Relaxed surfaces of CaY3K3Te7 (R3m)

Miller indices refer to the conventional cell with roughly a = 4.5 Å, c = 83.8 Å. A slab's termination, or an adsorbate's site, needn't be the most stable one. Unless it was free, the lattice is the bulk crystal's, which may come from another functional.

A (0 1 -1 14) slab (4 Ca, 12 K, 28 Te and 12 Y atoms), relaxed in r2SCAN+rVV10 with the first 28 atoms held:
56
Lattice="4.4826 0 0 0 33.3196 0 0 0 25.7916" pbc="T T F"
Te 2.241 2.609 11.038
Te 2.241 12.201 11.085
Te 2.241 21.793 11.132
Y 0 0.489 11.206
K 0 5.315 11.249
Ca 0 29.098 11.239
Y 0 10.081 11.253
K 0 14.907 11.296
Y 0 19.673 11.3
K 0 24.5 11.343
Te 2.241 31.646 11.347
Te 2.241 7.925 11.399
Te 2.241 17.518 11.445
Te 2.241 27.115 11.495
Te 0 0.498 14.296
Te 0 10.09 14.343
Te 0 19.682 14.39
K 2.241 3.204 14.507
Y 2.241 7.971 14.511
Ca 2.241 26.987 14.497
Y 2.241 31.698 14.464
K 2.241 12.796 14.554
Y 2.241 17.563 14.558
K 2.241 22.389 14.601
Te 0 29.535 14.605
Te 0 5.815 14.657
Te 0 15.407 14.703
Te 0 25.004 14.753
Te 0 4.615 7.659
Te 0 14.226 7.706
Te 0 23.839 7.744
K 2.241 7.437 7.843
K 2.241 17.012 7.898
K 2.241 26.569 7.971
Te 0 0.44 8.061
Y 2.241 2.675 8.098
Te 0 10.072 8.114
Y 2.241 12.262 8.143
Te 0 19.681 8.148
Te 0 29.352 8.105
Y 2.241 21.855 8.196
Ca 2.241 31.315 8.173
Y 0 29.484 17.549
Y 0 5.773 17.6
Te 2.241 7.914 17.642
Y 0 15.354 17.643
Te 2.241 31.669 17.561
Te 2.241 17.479 17.69
Ca 0 24.734 17.772
K 0 1.088 17.948
Te 2.241 27.494 17.896
Te 2.241 3.759 18.029
K 0 10.696 17.966
Te 2.241 13.33 18.082
K 0 20.259 18.055
Te 2.241 22.817 18.219

A (11-20) slab (5 Ca, 15 K, 35 Te and 15 Y atoms), relaxed in r2SCAN+rVV10 with the first 14 atoms held:
70
Lattice="7.7641 0 0 2.588 27.9642 0 0 0 24.5252" pbc="T T F"
Ca 0 0 12.263
Te 5.176 2.197 12.263
Y 2.588 3.936 12.263
Te 7.764 5.624 12.263
K 5.176 8.009 12.263
Te 2.588 10.282 12.263
Y 7.764 12.012 12.263
Te 5.176 13.699 12.263
K 2.588 16.085 12.263
Te 7.764 18.357 12.263
Y 5.176 20.088 12.263
Te 2.588 21.775 12.263
K 7.764 24.162 12.263
Te 5.176 26.439 12.263
Te 5.02 26.746 7.367
K 5.155 8.063 7.538
K 7.679 24.19 7.549
K 2.566 16.159 7.551
Te 8.008 5.41 7.682
Te 2.415 10.403 7.669
Te 5.346 13.559 7.674
Te 7.585 18.49 7.67
Te 2.753 21.639 7.661
Te 5.132 2.245 7.815
Ca 7.658 0.151 7.936
Y 2.642 3.807 8.196
Y 7.774 12.013 8.216
Y 5.177 20.092 8.219
K 3.891 24.24 9.798
Ca 6.37 27.932 9.839
Y 6.505 3.959 9.943
K 1.308 7.978 9.898
Y 3.89 12.01 9.897
K 6.47 16.074 9.913
Y 9.06 20.102 9.903
Te 8.98 26.377 9.947
Te 3.943 5.688 10.059
Te 6.418 10.19 10.084
Te 1.363 13.803 10.098
Te 3.818 18.275 10.087
Te 6.522 21.888 10.099
Te 1.254 2.101 10.163
Te 1.254 2.101 14.363
Te 6.418 10.19 14.441
Te 1.363 13.803 14.427
Te 3.818 18.275 14.438
Te 6.522 21.888 14.426
Te 3.943 5.688 14.467
Y 6.505 3.959 14.583
K 1.308 7.978 14.627
Y 3.89 12.01 14.628
K 6.47 16.074 14.612
Y 9.06 20.102 14.623
Te 8.98 26.377 14.578
K 3.891 24.24 14.727
Ca 6.37 27.932 14.687
Y 2.642 3.807 16.329
Y 7.774 12.013 16.309
Y 5.177 20.092 16.306
Ca 7.658 0.151 16.589
Te 5.132 2.245 16.71
Te 8.008 5.41 16.843
Te 2.415 10.403 16.857
Te 5.346 13.559 16.851
Te 7.585 18.49 16.856
Te 2.753 21.639 16.864
K 5.155 8.063 16.987
K 2.566 16.159 16.974
K 7.679 24.19 16.976
Te 5.02 26.746 17.158

A (0001) slab (2 Ca, 6 K, 14 Te and 6 Y atoms), relaxed in r2SCAN+rVV10 with the first 18 atoms held:
28
Lattice="4.4826 0 0 0 7.7641 0 0 0 43.5242" pbc="T T F"
Te 0 0 13.47
Te 2.241 3.882 13.47
K 2.241 1.294 15.856
K 0 5.176 15.856
Te 0 2.588 18.128
Te 2.241 6.47 18.128
Y 0 0 19.858
Y 2.241 3.882 19.858
Te 2.241 1.294 21.546
Te 0 5.176 21.546
K 0 2.588 23.933
K 2.241 6.47 23.933
Te 0 0 26.21
Te 2.241 3.882 26.21
Ca 2.241 1.294 27.735
Ca 0 5.176 27.735
Te 0 2.588 29.932
Te 2.241 6.47 29.932
K 0 7.752 8.108
Te 0 5.131 10.043
Te 2.241 1.338 10.056
Y 0 2.607 11.787
Y 2.241 6.449 11.75
Y 2.241 3.902 31.68
Y 0 7.744 31.65
Te 2.241 1.26 33.361
Te 0 5.21 33.37
K 0 2.597 35.376

A (0 1 -1 11) slab (3 Ca, 9 K, 21 Te and 9 Y atoms), relaxed in r2SCAN+rVV10 with the first 17 atoms held:
42
Lattice="4.4826 0 0 2.2413 31.3784 0 0 0 25.8686" pbc="T T F"
Te 2.241 10.061 11.049
Te 2.241 4.731 11.24
K 4.483 7.445 11.169
Y 4.483 2.64 11.627
Te 2.241 0.511 11.996
K 2.241 29.277 12.118
Te 4.483 26.564 12.189
Y 2.241 24.473 12.577
Te 4.483 22.344 12.945
Te 4.483 17.019 13.139
K 2.241 19.732 13.068
Y 2.241 14.928 13.526
Te 4.483 12.791 13.891
Ca 2.241 10.246 14.047
Te 4.483 8.3 14.509
K 2.241 5.684 14.629
Te 4.483 2.97 14.699
Te 4.483 6.219 7.688
Y 2.241 4.407 8.283
K 4.483 30.942 8.448
Te 4.483 2.146 8.614
Te 2.241 28.152 8.62
Y 4.483 26.261 9.258
K 4.483 21.411 9.428
Te 2.241 24.07 9.489
Te 2.241 18.604 9.575
Y 4.483 16.713 10.213
Te 2.241 14.482 10.427
Ca 4.483 12.002 10.75
Y 2.241 0.792 14.874
Te 2.241 24.776 15.703
K 4.483 27.572 15.704
Te 2.241 30.266 15.667
Y 4.483 22.633 15.866
Te 2.241 20.675 16.526
Te 2.241 15.227 16.623
K 4.483 18.022 16.703
Y 4.483 13.07 16.816
Te 2.241 11.114 17.389
Ca 4.483 8.454 17.521
K 4.483 4.191 18.051
Te 2.241 6.583 18.251
